Relaxed surfaces of SnPt2Se3 (P-3m1)

Miller indices refer to the conventional cell with roughly a = 7.5 Å, c = 5.2 Å. A slab's termination, or an adsorbate's site, needn't be the most stable one. Unless it was free, the lattice is the bulk crystal's, which may come from another functional.

A (0001) slab (8 Pt, 12 Se and 4 Sn atoms), relaxed in r2SCAN+rVV10:
24
Lattice="7.5611 0 0 -3.7805 6.5481 0 0 0 22.8365" pbc="T T F"
Sn 0 4.365 7.295
Se 1.932 1.115 7.556
Se 5.629 1.115 7.556
Se 3.781 4.317 7.556
Pt 0 0 8.816
Pt 3.781 0.046 8.852
Pt 1.93 3.251 8.852
Pt 5.631 3.251 8.852
Se 0 2.254 10.078
Se -1.828 5.421 10.078
Se 1.828 5.421 10.078
Sn 3.781 2.183 10.691
Sn 0 4.365 12.145
Se 1.952 1.127 12.758
Se 5.609 1.127 12.758
Se 3.781 4.294 12.758
Pt 0 0 14.02
Pt -1.85 3.297 13.985
Pt 1.85 3.297 13.985
Pt 0 6.502 13.985
Se 0 2.231 15.281
Se -1.849 5.433 15.281
Se 1.849 5.433 15.281
Sn 3.781 2.183 15.541

A (20-21) slab (16 Pt, 24 Se and 8 Sn atoms), relaxed in r2SCAN+rVV10 with the first 24 atoms held:
48
Lattice="7.5611 0 0 -3.7805 12.1498 0 0 0 23.0939" pbc="T T F"
Se 1.954 1.671 9.898
Se 5.607 1.671 9.898
Se 3.781 7.686 9.991
Pt 0 0 10.168
Pt 3.781 0 10.168
Sn 3.781 4.038 10.161
Pt -1.89 6.075 10.168
Pt 1.89 6.075 10.168
Sn 0 8.112 10.176
Se 0 4.463 10.345
Se -1.826 10.479 10.438
Se 1.826 10.479 10.438
Se 1.954 5.982 12.656
Se 5.607 5.982 12.656
Se 3.781 11.997 12.749
Sn 3.781 0.272 12.933
Pt 0 4.31 12.926
Pt 3.781 4.31 12.926
Sn 3.781 8.349 12.918
Pt -1.89 10.385 12.926
Pt 1.89 10.385 12.926
Se 0 8.774 13.103
Se 1.954 2.639 13.196
Se 5.607 2.639 13.196
Se -1.821 9.445 6.878
Se 1.821 9.445 6.878
Sn 0 3.483 7.183
Se 3.781 3.302 7.284
Pt 1.929 1.715 7.439
Pt 5.633 1.715 7.439
Sn 0 11.631 7.433
Pt 0 7.916 7.484
Pt 3.781 7.99 7.493
Se 0 0.139 7.592
Se -1.872 6.301 7.672
Se 1.872 6.301 7.672
Se -1.909 10.16 15.422
Se 1.909 10.16 15.422
Se 0 4.172 15.502
Pt 0 8.47 15.601
Pt 3.781 8.544 15.61
Pt 1.929 2.596 15.655
Pt 5.633 2.596 15.655
Sn 3.781 4.829 15.66
Se 3.781 1.009 15.81
Sn 0 0.828 15.911
Se -1.96 7.015 16.216
Se 1.96 7.015 16.216

A (10-11) slab (12 Pt, 18 Se and 6 Sn atoms), relaxed in r2SCAN+rVV10 with the first 12 atoms held:
36
Lattice="7.5611 0 0 -3.7805 8.3104 0 0 0 25.3427" pbc="T T F"
Se 1.954 1.485 11.172
Se 5.607 1.485 11.172
Pt 0 3.151 11.472
Pt 3.781 3.151 11.472
Se -1.954 4.817 11.771
Se 1.954 4.817 11.771
Sn 3.781 6.963 12.805
Se 0 7.303 13.12
Pt 1.89 0.571 13.488
Pt 5.671 0.571 13.488
Se 0 2.15 13.856
Sn 3.781 2.49 14.171
Se -1.933 6.851 7.223
Se 1.933 6.851 7.223
Se 1.954 1.766 7.427
Se 5.607 1.766 7.427
Pt 3.781 0.116 7.456
Pt 0 0.198 7.613
Sn 3.781 3.507 8.736
Se 0 4.193 9.114
Pt -1.92 5.757 9.47
Pt 1.92 5.757 9.47
Se 3.781 7.281 10.008
Sn 0 7.636 9.957
Se -1.96 4.706 14.996
Se 1.96 4.706 14.996
Pt 0 6.311 15.44
Pt 3.781 6.282 15.494
Se -1.97 7.952 15.823
Se 1.97 7.952 15.823
Sn 0 1.804 16.838
Se 3.781 2.235 17.075
Pt 1.779 3.721 17.311
Pt 5.783 3.721 17.311
Se 0 5.354 17.768
Sn 3.781 5.273 18.113

A (02-21) slab (16 Pt, 24 Se and 8 Sn atoms), relaxed in r2SCAN+rVV10:
48
Lattice="7.5611 0 0 3.7805 12.1498 0 0 0 25.8146" pbc="T T F"
Se 1.9 0.582 7.285
Se 5.664 0.58 7.285
Se 3.782 6.396 7.401
Sn 3.784 2.662 7.494
Pt 3.782 0.199 8.879
Pt 7.562 0.651 8.882
Pt 5.645 6.24 8.886
Pt 9.479 6.24 8.887
Sn 7.56 9.626 9.671
Se 1.906 3.924 9.806
Se 5.656 3.925 9.805
Se 3.78 9.651 10.033
Se 7.562 6.673 10.311
Se 1.889 0.405 10.47
Se 5.674 0.405 10.47
Sn 3.781 6.989 10.576
Pt 3.781 4.322 11.421
Pt 7.562 4.333 11.444
Pt 5.633 10.312 11.548
Pt 9.488 10.312 11.548
Sn 3.781 1.744 12.3
Se 7.562 2.023 12.788
Se 5.633 8.155 12.782
Se 9.487 8.155 12.782
Se 1.929 4.776 13.033
Se 5.635 4.776 13.032
Se 7.56 10.908 13.027
Sn 3.78 11.187 13.514
Pt 1.929 2.619 14.267
Pt 5.634 2.619 14.266
Pt 3.78 8.609 14.393
Pt 7.56 8.598 14.371
Sn 3.78 5.942 15.239
Se 1.891 0.376 15.345
Se 5.668 0.376 15.344
Se 7.56 6.258 15.504
Se 3.781 3.28 15.782
Se 5.655 9.007 16.009
Se 9.467 9.006 16.009
Sn 7.562 3.305 16.144
Pt 3.779 0.13 16.933
Pt 7.56 0.583 16.936
Pt 5.643 6.691 16.928
Pt 9.477 6.691 16.928
Sn 3.777 10.269 18.32
Se 3.779 6.535 18.414
Se 1.88 0.199 18.529
Se 5.678 0.201 18.529

A (10-12) slab (20 Pt, 30 Se and 10 Sn atoms), relaxed in r2SCAN+rVV10 with the first 24 atoms held:
60
Lattice="7.5611 0 0 0 14.0604 0 0 0 26.9734" pbc="T T F"
Se 1.826 6.451 11.154
Se 5.735 6.451 11.154
Se 0 12.418 11.533
Sn 3.781 3.269 11.906
Pt 0 7.961 11.919
Pt 3.781 7.961 11.919
Sn 3.781 12.653 11.932
Se 0 3.505 12.306
Se 1.826 9.472 12.684
Se 5.735 9.472 12.684
Pt 1.89 4.912 13.111
Pt 5.671 4.912 13.111
Se 1.954 0.352 13.537
Se 5.607 0.352 13.537
Se 3.781 6.319 13.916
Pt 0 1.862 14.302
Pt 3.781 1.862 14.302
Sn 0 6.554 14.315
Sn 0 11.231 14.289
Se 3.781 11.466 14.689
Se 1.954 3.373 15.067
Se 5.607 3.373 15.067
Pt 1.89 12.873 15.494
Pt 5.671 12.873 15.494
Sn 3.781 1.747 7.343
Se 0 1.561 7.613
Pt 1.766 2.963 8.542
Pt 5.795 2.963 8.542
Se 1.916 12.554 8.736
Se 5.645 12.554 8.736
Se 3.781 4.312 9.234
Sn 0 4.726 9.445
Pt 3.781 14.023 9.53
Sn 0 9.372 9.608
Pt 0 14.026 9.573
Se 3.781 9.529 9.944
Se 1.957 1.308 10.488
Se 5.604 1.308 10.488
Pt 1.901 11.011 10.717
Pt 5.66 11.011 10.717
Se 1.849 8.394 15.926
Se 5.712 8.394 15.926
Se 0 0.246 16.252
Pt 0 9.88 16.708
Pt 3.781 9.851 16.687
Sn 3.781 0.691 16.801
Sn 3.781 4.912 16.758
Se 0 5.47 16.825
Se 1.881 11.347 17.479
Se 5.68 11.347 17.479
Pt 1.908 6.742 17.782
Pt 5.653 6.742 17.782
Se 1.944 1.974 18.583
Se 5.617 1.974 18.583
Se 3.781 8.165 18.651
Pt 0 3.52 18.87
Sn 0 8.278 18.939
Pt 3.781 3.561 18.983
Se 1.852 5.027 19.632
Se 5.709 5.027 19.632

A (11-21) slab (32 Pt, 48 Se and 16 Sn atoms), relaxed in r2SCAN+rVV10:
96
Lattice="12.7244 0 0 0 13.0961 0 0 0 26.4428" pbc="T T F"
Se 3.322 3.752 7.682
Pt 2.061 12.705 7.662
Se 9.661 10.597 7.934
Se 6.42 11.73 7.912
Se 12.534 11.919 7.9
Se 6.525 5.328 8.03
Se 0.472 5.401 7.979
Sn 9.246 5.199 8.112
Sn 3.754 10.899 8.256
Pt 1.122 9.971 8.589
Pt 1.152 3.072 8.679
Pt 7.55 9.656 8.694
Pt 7.491 3.246 8.934
Sn 5.056 2.2 9.047
Sn 11.386 8.954 9.036
Pt 2.671 5.617 9.129
Se 11.735 2.148 9.429
Se 5.4 8.662 9.415
Se 2.2 1.042 9.495
Se 8.498 1.09 9.468
Se 8.651 7.594 9.51
Se 1.956 7.899 9.674
Pt 6.373 12.994 10.082
Pt 6.509 6.504 10.242
Pt 12.616 6.541 10.174
Pt 12.698 13.039 10.182
Se 10.589 5.318 10.869
Se 4.372 5.441 10.933
Se 4.271 11.893 10.853
Se 0.926 10.857 11.045
Sn 7.749 10.88 11.046
Sn 1.246 4.32 11.124
Se 10.471 11.931 11.054
Se 7.429 4.313 11.28
Pt 5.256 3.221 11.614
Pt 11.556 3.182 11.706
Pt 5.265 9.778 11.673
Pt 11.528 9.78 11.71
Sn 9.078 2.054 12.024
Sn 2.766 8.767 12.207
Se 6.274 1.07 12.291
Se 12.526 7.622 12.384
Se 12.567 1.057 12.523
Se 3.133 2.251 12.486
Se 6.277 7.671 12.501
Se 9.413 8.763 12.533
Pt 4.165 0.019 13.226
Pt 10.428 6.529 13.217
Pt 4.133 6.585 13.171
Pt 10.46 13.059 13.272
Se 2.027 5.491 13.919
Se 5.181 10.881 13.91
Se 8.316 11.973 13.942
Se 11.461 4.297 13.957
Se 2.067 12.022 14.059
Se 8.32 5.478 14.152
Sn 11.828 10.878 14.236
Sn 5.515 4.494 14.419
Pt 3.038 3.366 14.737
Pt 3.065 9.864 14.733
Pt 9.338 3.327 14.829
Pt 9.328 9.866 14.77
Se 7.165 2.235 15.163
Sn 0.623 2.228 15.318
Se 4.122 7.713 15.389
Se 0.944 8.787 15.398
Sn 6.845 8.765 15.396
Se 10.221 1.108 15.51
Se 4.004 1.23 15.574
Se 10.323 7.751 15.59
Pt 8.085 0.044 16.201
Pt 1.978 0.007 16.269
Pt 1.896 6.606 16.261
Pt 8.221 6.65 16.361
Se 12.637 11.745 16.769
Se 12.394 5.506 16.948
Se 5.942 12.051 16.932
Se 2.859 4.4 17.014
Se 6.096 5.458 16.974
Se 9.193 10.982 17.028
Pt 11.923 0.931 17.314
Sn 9.537 4.348 17.396
Sn 3.208 10.691 17.406
Pt 7.102 3.302 17.509
Pt 7.044 9.988 17.749
Pt 0.717 3.476 17.764
Pt 0.748 9.673 17.854
Sn 10.84 8.745 18.187
Sn 5.348 1.349 18.33
Se 8.068 1.22 18.413
Se 1.397 1.148 18.464
Se 2.06 7.725 18.543
Se 8.174 7.914 18.531
Se 4.933 9.047 18.509
Se 11.272 2.796 18.761
Pt 12.533 6.939 18.781

A (01-11) slab (12 Pt, 18 Se and 6 Sn atoms), relaxed in r2SCAN+rVV10 with the first 13 atoms held:
36
Lattice="7.5611 0 0 3.7805 8.3104 0 0 0 28.0761" pbc="T T F"
Se 3.781 5.755 11.578
Se 5.735 8.199 12.872
Se 9.387 8.199 12.872
Pt 5.671 5.731 13.199
Pt 9.451 5.731 13.199
Se 1.954 3.263 13.526
Se 5.607 3.263 13.526
Se 7.561 5.706 14.82
Sn 3.781 0.372 15.204
Pt 3.781 3.151 15.215
Pt 7.561 3.151 15.215
Sn 3.781 5.93 15.226
Se 7.561 0.596 15.61
Se 3.781 3.053 7.847
Sn 7.561 4.352 8.469
Pt 1.856 2.526 9.238
Pt 5.705 2.526 9.238
Se 5.69 8.289 9.558
Se 9.432 8.289 9.558
Se 7.561 2.472 10.867
Sn 3.781 2.865 11.017
Sn 7.561 5.629 11.123
Pt 3.781 0.039 11.201
Pt 3.781 8.304 11.214
Se 1.906 3.062 16.885
Se 5.655 3.062 16.885
Pt 1.889 0.602 17.175
Pt 5.672 0.602 17.175
Se 5.675 6.443 17.543
Se 9.448 6.443 17.543
Se 3.781 0.795 18.737
Pt 3.781 6.318 19.099
Pt 7.561 6.635 19.224
Sn 7.561 0.463 20.002
Se 5.59 6.7 20.776
Se 9.532 6.7 20.776

A (10-10) slab (16 Pt, 24 Se and 8 Sn atoms), relaxed in r2SCAN+rVV10 with the first 20 atoms held:
48
Lattice="7.5611 0 0 0 10.2343 0 0 0 27.3761" pbc="T T F"
Se 3.781 3.855 11.432
Se 3.781 8.972 11.432
Sn 0 3.397 11.505
Sn 0 8.515 11.505
Se 1.826 1.262 12.56
Se 5.735 1.262 12.56
Se 1.826 6.379 12.56
Se 5.735 6.379 12.56
Pt 0 0 13.688
Pt 3.781 0 13.688
Pt 0 5.117 13.688
Pt 3.781 5.117 13.688
Se 1.826 3.855 14.816
Se 5.735 3.855 14.816
Se 1.826 8.972 14.816
Se 5.735 8.972 14.816
Se 3.781 1.262 15.945
Sn 0 1.72 15.871
Se 3.781 6.379 15.945
Sn 0 6.837 15.871
Pt 3.781 9.803 8.147
Se 2.28 3.86 8.221
Se 5.281 3.86 8.221
Se 1.64 8.824 8.28
Se 5.921 8.824 8.28
Pt 0 3.539 8.912
Se 0 1.088 9.177
Se 0 6.109 9.244
Sn 3.781 1.881 9.304
Sn 3.781 7.11 9.309
Pt 1.967 5.14 10.411
Pt 5.594 5.14 10.411
Pt 1.866 10.221 10.403
Pt 5.695 10.221 10.403
Pt 1.866 5.131 16.973
Pt 5.695 5.131 16.973
Pt 1.967 10.212 16.965
Pt 5.594 10.212 16.965
Sn 3.781 3.236 18.072
Sn 3.781 8.241 18.067
Se 0 9.243 18.133
Se 0 4.029 18.199
Pt 0 1.578 18.464
Se 1.64 6.528 19.096
Se 5.921 6.528 19.096
Se 2.28 1.258 19.155
Se 5.281 1.258 19.155
Pt 3.781 5.548 19.229

A (11-20) slab (12 Pt, 18 Se and 6 Sn atoms), relaxed in r2SCAN+rVV10:
36
Lattice="5.1171 0 0 0 13.0961 0 0 0 25.7494" pbc="T T F"
Se 4.149 5.586 7.163
Se 1.27 1.272 7.343
Pt 0.038 3.42 7.352
Sn 0.779 10.667 8.419
Sn 3.505 2.044 8.904
Se 4.023 8.786 9.017
Pt 0.162 6.625 9.067
Pt 0.167 0.014 9.18
Se 1.242 4.433 9.157
Se 3.97 12 10.931
Se 1.402 1.228 11.032
Pt 0.012 3.283 10.999
Pt 0.006 9.807 11.046
Se 3.656 5.271 11.1
Se 1.183 7.614 11.096
Pt 0.102 0.008 12.875
Se 3.896 2.168 12.875
Sn 1.735 4.316 12.875
Pt 4.965 6.427 12.875
Sn 3.386 8.66 12.875
Se 1.302 10.85 12.875
Se 3.656 5.271 14.649
Se 1.402 1.228 14.717
Se 1.183 7.614 14.653
Pt 0.006 9.807 14.704
Pt 0.012 3.283 14.75
Se 3.97 12 14.819
Pt 0.167 0.014 16.569
Se 1.242 4.433 16.592
Pt 0.162 6.625 16.683
Se 4.023 8.786 16.732
Sn 3.505 2.044 16.845
Sn 0.779 10.667 17.33
Se 1.27 1.272 18.407
Pt 0.038 3.42 18.398
Se 4.149 5.586 18.587

A (12-31) slab (20 Pt, 30 Se and 10 Sn atoms), relaxed in r2SCAN+rVV10 with the first 24 atoms held:
60
Lattice="9.1299 0 0 2.6052 12.4548 0 0 0 26.3912" pbc="T T F"
Se 3.575 5.68 11.34
Se 4.931 11.819 11.415
Pt 5.999 1.802 11.596
Pt 7.302 8.03 11.596
Se 9.672 4.241 11.777
Se 11.028 10.379 11.852
Se 8.219 1.228 12.567
Pt 2.868 3.605 12.71
Sn 9.831 7.766 12.716
Pt 4.171 9.832 12.71
Sn 7.64 11.898 12.704
Se 6.647 5.982 12.853
Se 5.194 2.969 13.643
Se 6.443 9.285 13.568
Pt 8.867 5.407 13.824
Pt 10.17 11.635 13.824
Se 3.41 7.846 14.005
Se 2.161 1.529 14.08
Se 1.957 4.832 14.795
Pt 4.434 0.982 14.938
Sn 7.903 3.048 14.932
Pt 5.736 7.21 14.938
Sn 3.569 11.371 14.944
Se 9.515 9.587 15.081
Se 7.243 10.669 7.347
Se 5.557 3.149 7.625
Se 9.828 3.716 7.624
Sn 2.734 5.669 7.964
Sn 3.787 1.024 8.13
Pt 1.187 1.477 8.329
Pt 7.842 2.557 8.442
Pt 9.148 9.601 8.418
Se 3.625 11.52 8.435
Se 1.963 8.245 9.12
Pt 5.833 10.802 9.379
Pt 4.461 4.362 9.501
Se 6.937 0.618 9.572
Se 8.111 6.662 9.664
Sn 7.02 4.21 10.345
Sn 4.71 8.499 10.37
Se 7.976 10.116 10.44
Pt 0.031 0.004 10.5
Pt 10.41 6.24 10.484
Se 3.741 2.197 10.732
Se 6.753 0.594 15.759
Se 8.035 6.601 15.839
Pt 2.596 8.961 16.016
Pt 1.303 2.757 16.054
Se 6.398 11.37 16.1
Se 5.073 5.165 16.34
Se 4.811 8.462 16.902
Pt 7.336 4.586 16.989
Pt 8.452 10.454 17.11
Se 0.81 0.59 17.216
Sn 3.822 2.383 17.228
Sn 10.537 6.912 17.378
Se 9.392 3.901 18.003
Pt 3.041 0.034 18.099
Se 10.491 9.564 18.166
Se 7.622 11.584 19.105

A (01-12) slab (20 Pt, 30 Se and 10 Sn atoms), relaxed in r2SCAN+rVV10 with the first 30 atoms held:
60
Lattice="7.5611 0 0 0 14.0604 0 0 0 28.589" pbc="T T F"
Pt 1.89 11.011 11.522
Pt 5.671 11.011 11.522
Sn 0 5.302 11.906
Se 1.954 13.469 11.917
Se 5.607 13.469 11.917
Se 3.781 5.4 12.359
Pt 0 7.961 12.714
Pt 3.781 7.961 12.714
Se 3.781 10.522 13.068
Se 1.954 2.454 13.511
Se 5.607 2.454 13.511
Sn 0 10.62 13.521
Pt 1.89 4.912 13.905
Pt 5.671 4.912 13.905
Se 1.826 7.37 14.3
Se 5.735 7.37 14.3
Sn 3.781 13.264 14.289
Se 0 13.362 14.742
Pt 0 1.862 15.097
Pt 3.781 1.862 15.097
Se 0 4.423 15.451
Sn 3.781 4.521 15.904
Se 1.826 10.415 15.894
Se 5.735 10.415 15.894
Pt 1.89 12.873 16.288
Pt 5.671 12.873 16.288
Se 1.954 1.271 16.683
Se 5.607 1.271 16.683
Sn 0 7.165 16.672
Se 3.781 7.263 17.125
Se 3.781 3.938 8.074
Se 1.913 0.438 8.754
Se 5.648 0.438 8.754
Sn 0 4.916 8.96
Pt 1.859 2.961 9.219
Pt 5.702 2.961 9.219
Sn 3.781 11.539 9.573
Se 0 11.487 9.957
Pt 0 14.006 10.342
Pt 3.781 0.064 10.357
Se 0 2.397 10.742
Sn 3.781 2.849 11.014
Se 1.87 8.524 11.138
Se 5.691 8.524 11.138
Pt 3.781 9.813 17.449
Pt 0 9.82 17.475
Se 3.781 12.349 17.852
Se 1.882 4.38 18.249
Se 5.679 4.38 18.249
Sn 0 12.452 18.208
Pt 1.873 6.81 18.592
Pt 5.688 6.81 18.592
Se 1.878 9.25 19.045
Se 5.683 9.25 19.045
Pt 3.781 3.506 19.514
Pt 0 3.728 19.791
Se 0 6.415 20.146
Se 1.933 2.613 20.95
Se 5.628 2.613 20.95
Sn 3.781 4.261 22.079

A (21-31) slab (20 Pt, 30 Se and 10 Sn atoms), relaxed in r2SCAN+rVV10 with the first 23 atoms held:
60
Lattice="9.1299 0 0 -2.6052 12.4548 0 0 0 25.4954" pbc="T T F"
Pt 7.827 2.785 10.723
Pt 6.525 9.012 10.723
Se -1.8 11.365 10.851
Sn -0.701 5.471 11.1
Se 0.97 2.262 11.596
Se -0.385 8.401 11.671
Pt 1.828 4.587 11.837
Pt 0.526 10.815 11.837
Se 4.042 0.774 12.003
Se 2.686 6.913 12.078
Sn 4.358 3.703 12.574
Se 2.851 10.264 12.823
Pt 6.262 0.162 12.951
Pt 4.959 6.39 12.951
Se 7.067 2.515 13.079
Sn 5.561 9.076 13.328
Se 7.232 5.867 13.824
Se 5.877 12.006 13.899
Pt 0.263 1.965 14.065
Pt -1.04 8.192 14.065
Se 1.174 4.379 14.231
Se -0.182 10.517 14.306
Sn 1.49 7.308 14.802
Se -1.183 6.331 6.872
Se 5.965 11.559 7.366
Se 4.692 6.742 7.47
Pt 5.372 9.139 7.515
Pt 6.407 4.978 8.082
Sn -1.255 8.752 8.187
Se 8.331 3.362 8.317
Pt 0.438 5.522 8.507
Se 1.418 7.729 8.45
Pt -0.935 11.461 8.499
Sn 2.353 1.532 8.799
Se 1.319 11.101 9.431
Se 2.541 4.747 9.489
Sn 7.327 0.088 9.624
Pt 4.8 0.962 9.635
Pt 3.51 7.09 9.641
Se 4.351 9.487 9.704
Se 5.531 3.339 9.845
Se 5.778 6.66 10.663
Se 2.682 1.374 14.816
Pt 3.396 3.723 15.182
Pt 2.092 10.003 15.171
Se 4.23 6.059 15.326
Sn 5.459 0.317 15.574
Se 4.388 9.522 16
Pt 6.519 5.486 16.258
Pt 5.249 11.801 16.272
Se 5.509 3.209 16.366
Se 7.328 7.892 16.432
Se 8.543 1.702 16.485
Pt 1.769 1.37 17.03
Sn -1.243 11.209 16.954
Pt 0.428 7.329 17.306
Se 1.155 9.731 17.454
Sn 1.918 4.041 17.59
Se -0.594 5.124 17.627
Se 2.475 6.464 18.339
